Relaxed structures from a DFT study of the reaction NMe2* + H* → HNMe2 (ligand's removal by adsorbed hydrogen; following HNMe2 → NMe2* + H*) on bare Ru(0001)

They can include metastable forms and reference structures, such as a clean host or a free molecule. Learned potentials proposed many of the starting structures, and made any amorphous part.

A slab (C2H7NRu64), relaxed in r2SCAN+rVV10 with the first 32 atoms held:
74
Lattice="10.788 0 0 -5.394 9.3427 0 0 0 22.5" pbc="T T F"
Ru 0 1.557 6
Ru 2.697 1.557 6
Ru 5.394 1.557 6
Ru 8.091 1.557 6
Ru -1.348 3.893 6
Ru 1.349 3.893 6
Ru 4.046 3.893 6
Ru 6.743 3.893 6
Ru -2.697 6.229 6
Ru 0 6.229 6
Ru 2.697 6.229 6
Ru 5.394 6.229 6
Ru -4.045 8.564 6
Ru -1.348 8.564 6
Ru 1.349 8.564 6
Ru 4.046 8.564 6
Ru 1.349 0.779 8.126
Ru 4.045 0.779 8.126
Ru 6.743 0.779 8.126
Ru 9.44 0.779 8.126
Ru 0 3.114 8.126
Ru 2.697 3.114 8.126
Ru 5.394 3.114 8.126
Ru 8.091 3.114 8.126
Ru -1.348 5.45 8.126
Ru 1.349 5.45 8.126
Ru 4.046 5.45 8.126
Ru 6.743 5.45 8.126
Ru -2.697 7.786 8.126
Ru 0 7.786 8.126
Ru 2.697 7.786 8.126
Ru 5.394 7.786 8.126
Ru 2.697 1.566 10.248
Ru 5.381 1.565 10.246
Ru 4.045 3.893 10.25
Ru 2.695 6.233 10.25
Ru 5.393 6.232 10.247
Ru -1.339 8.571 10.234
Ru 1.346 8.552 10.247
Ru -0.001 1.554 10.257
Ru 8.103 1.566 10.256
Ru -1.355 3.897 10.251
Ru 1.35 3.896 10.254
Ru 6.739 3.894 10.25
Ru -2.697 6.227 10.254
Ru 0.008 6.228 10.251
Ru -4.051 8.571 10.256
Ru 4.044 8.567 10.255
Ru 1.333 0.795 12.295
Ru 6.774 0.801 12.278
Ru 9.459 0.781 12.303
Ru -0.002 3.103 12.301
Ru 2.693 3.128 12.299
Ru 5.388 3.142 12.295
Ru 8.1 3.141 12.296
Ru -1.368 5.422 12.317
Ru 1.372 5.435 12.326
Ru 6.733 5.438 12.299
Ru 4.042 5.456 12.303
Ru -2.739 7.772 12.291
Ru 2.725 7.781 12.298
Ru 5.373 7.783 12.3
Ru 4.069 0.746 12.356
Ru -0.026 7.85 12.413
H 0.009 6.263 13.365
N -0.682 9.018 14.066
H 6.562 0.743 14.369
H -2.524 7.934 14.372
C 5.731 0.27 14.932
C -1.702 8.427 14.932
H -2.178 9.198 15.549
H 5.297 1.063 15.553
H -1.265 7.652 15.573
H 0.796 8.848 15.569

A slab (C2H7NRu64), relaxed in r2SCAN+rVV10 with the first 32 atoms held:
74
Lattice="10.788 0 0 -5.394 9.3427 0 0 0 22.5" pbc="T T F"
Ru 0 1.557 6
Ru 2.697 1.557 6
Ru 5.394 1.557 6
Ru 8.091 1.557 6
Ru -1.348 3.893 6
Ru 1.349 3.893 6
Ru 4.046 3.893 6
Ru 6.743 3.893 6
Ru -2.697 6.229 6
Ru 0 6.229 6
Ru 2.697 6.229 6
Ru 5.394 6.229 6
Ru -4.045 8.564 6
Ru -1.348 8.564 6
Ru 1.349 8.564 6
Ru 4.046 8.564 6
Ru 1.349 0.779 8.126
Ru 4.045 0.779 8.126
Ru 6.743 0.779 8.126
Ru 9.44 0.779 8.126
Ru 0 3.114 8.126
Ru 2.697 3.114 8.126
Ru 5.394 3.114 8.126
Ru 8.091 3.114 8.126
Ru -1.348 5.45 8.126
Ru 1.349 5.45 8.126
Ru 4.046 5.45 8.126
Ru 6.743 5.45 8.126
Ru -2.697 7.786 8.126
Ru 0 7.786 8.126
Ru 2.697 7.786 8.126
Ru 5.394 7.786 8.126
Ru -1.338 3.9 10.246
Ru 1.345 3.889 10.247
Ru 6.729 3.902 10.248
Ru -2.7 6.218 10.233
Ru 5.386 6.223 10.246
Ru -1.349 8.569 10.248
Ru 4.052 8.569 10.247
Ru 8.089 1.541 10.256
Ru -0.003 1.559 10.255
Ru 2.696 1.557 10.253
Ru 5.392 1.558 10.251
Ru 4.045 3.896 10.252
Ru 0.003 6.22 10.255
Ru 2.693 6.226 10.263
Ru -4.053 8.564 10.258
Ru 1.342 8.565 10.259
Ru 1.336 0.798 12.302
Ru 4.056 0.799 12.3
Ru 6.727 0.773 12.302
Ru 9.447 0.76 12.3
Ru 0.019 3.107 12.298
Ru 2.697 3.111 12.305
Ru 5.369 3.106 12.296
Ru 8.087 3.074 12.277
Ru 1.349 5.431 12.325
Ru 4.053 5.443 12.304
Ru -2.699 7.822 12.29
Ru 0.004 7.802 12.312
Ru 2.709 7.796 12.322
Ru 5.372 7.79 12.293
Ru -1.41 5.442 12.356
Ru 6.782 5.447 12.365
H 1.351 7.01 13.387
N -2.701 5.436 14.051
H 8.078 3.303 14.369
H -2.697 7.581 14.352
C 8.088 4.263 14.925
C -2.691 6.62 14.911
H -1.797 4.245 15.548
H -3.582 6.642 15.549
H -1.787 6.641 15.531
H 7.196 4.253 15.561

A slab (C2H7NRu64), relaxed in r2SCAN+rVV10 with the first 32 atoms held:
74
Lattice="10.788 0 0 -5.394 9.3427 0 0 0 22.5" pbc="T T F"
Ru 0 1.557 6
Ru 2.697 1.557 6
Ru 5.394 1.557 6
Ru 8.091 1.557 6
Ru -1.348 3.893 6
Ru 1.348 3.893 6
Ru 4.045 3.893 6
Ru 6.743 3.893 6
Ru -2.697 6.228 6
Ru 0 6.228 6
Ru 2.697 6.228 6
Ru 5.394 6.228 6
Ru -4.045 8.564 6
Ru -1.348 8.564 6
Ru 1.348 8.564 6
Ru 4.045 8.564 6
Ru 1.348 0.779 8.126
Ru 4.045 0.779 8.126
Ru 6.743 0.779 8.126
Ru 9.44 0.779 8.126
Ru 0 3.114 8.126
Ru 2.697 3.114 8.126
Ru 5.394 3.114 8.126
Ru 8.091 3.114 8.126
Ru -1.348 5.45 8.126
Ru 1.348 5.45 8.126
Ru 4.045 5.45 8.126
Ru 6.743 5.45 8.126
Ru -2.697 7.786 8.126
Ru 0 7.786 8.126
Ru 2.697 7.786 8.126
Ru 5.394 7.786 8.126
Ru 8.086 1.556 10.25
Ru 4.041 3.896 10.247
Ru -0.011 6.235 10.23
Ru 5.39 6.231 10.247
Ru -1.339 8.572 10.247
Ru 0 1.563 10.253
Ru 2.695 1.558 10.251
Ru 5.392 1.556 10.251
Ru -1.361 3.895 10.254
Ru 1.342 3.892 10.256
Ru 6.743 3.897 10.256
Ru -2.7 6.217 10.254
Ru 2.698 6.234 10.259
Ru -4.062 8.573 10.256
Ru 1.343 8.574 10.251
Ru 4.043 8.563 10.257
Ru 1.335 0.804 12.299
Ru 4.044 0.803 12.295
Ru 6.736 0.789 12.302
Ru 9.438 0.782 12.3
Ru 0.003 3.093 12.296
Ru 2.703 3.099 12.297
Ru 5.377 3.114 12.305
Ru 8.078 3.094 12.322
Ru 1.373 5.428 12.294
Ru 4.062 5.449 12.298
Ru 6.699 5.445 12.318
Ru -2.737 7.822 12.28
Ru 2.71 7.804 12.295
Ru 5.369 7.787 12.303
Ru -1.321 5.504 12.408
Ru -0.029 7.755 12.36
H -2.677 4.677 13.376
N -0.646 6.665 14.063
H 1.229 5.625 14.355
H -2.511 7.696 14.383
C 0.38 6.07 14.919
C -1.667 7.241 14.939
H -0.042 5.262 15.527
H -2.106 6.467 15.58
H 0.83 6.831 15.568
H -1.24 8.04 15.556

A slab (C2H7NRu64), relaxed in r2SCAN+rVV10 with the first 32 atoms held:
74
Lattice="10.788 0 0 -5.394 9.3427 0 0 0 22.5" pbc="T T F"
Ru 0 1.557 6
Ru 2.697 1.557 6
Ru 5.394 1.557 6
Ru 8.091 1.557 6
Ru -1.348 3.893 6
Ru 1.349 3.893 6
Ru 4.046 3.893 6
Ru 6.743 3.893 6
Ru -2.697 6.229 6
Ru 0 6.229 6
Ru 2.697 6.229 6
Ru 5.394 6.229 6
Ru -4.045 8.564 6
Ru -1.348 8.564 6
Ru 1.349 8.564 6
Ru 4.046 8.564 6
Ru 1.349 0.779 8.126
Ru 4.045 0.779 8.126
Ru 6.743 0.779 8.126
Ru 9.44 0.779 8.126
Ru 0 3.114 8.126
Ru 2.697 3.114 8.126
Ru 5.394 3.114 8.126
Ru 8.091 3.114 8.126
Ru -1.348 5.45 8.126
Ru 1.349 5.45 8.126
Ru 4.046 5.45 8.126
Ru 6.743 5.45 8.126
Ru -2.697 7.786 8.126
Ru 0 7.786 8.126
Ru 2.697 7.786 8.126
Ru 5.394 7.786 8.126
Ru 5.404 1.564 10.247
Ru -1.353 3.892 10.249
Ru 5.389 6.231 10.246
Ru -4.05 8.566 10.247
Ru 1.338 8.571 10.23
Ru -0.003 1.556 10.257
Ru 2.68 1.565 10.256
Ru 8.085 1.567 10.25
Ru 1.348 3.898 10.253
Ru 4.044 3.894 10.251
Ru 6.74 3.891 10.251
Ru -2.696 6.232 10.256
Ru -0.013 6.229 10.254
Ru 2.69 6.228 10.255
Ru -1.352 8.553 10.254
Ru 4.045 8.57 10.259
Ru 1.323 0.783 12.302
Ru 4.006 0.814 12.28
Ru 9.449 0.797 12.295
Ru 0.001 3.117 12.301
Ru 2.68 3.137 12.299
Ru 5.394 3.139 12.295
Ru 8.083 3.122 12.301
Ru -1.361 5.431 12.322
Ru 1.351 5.427 12.295
Ru 4.051 5.436 12.298
Ru 6.723 5.451 12.305
Ru -2.739 7.781 12.318
Ru 2.723 7.764 12.293
Ru 5.41 7.782 12.298
Ru 6.715 0.747 12.36
Ru 0.026 7.839 12.408
H -1.328 7.012 13.377
N 0.699 9.001 14.063
H 4.228 0.692 14.377
H 2.565 7.947 14.361
C 5.072 0.237 14.935
C 1.723 8.407 14.922
H 5.497 1.039 15.55
H 1.294 7.609 15.54
H -0.764 8.809 15.578
H 2.179 9.17 15.564
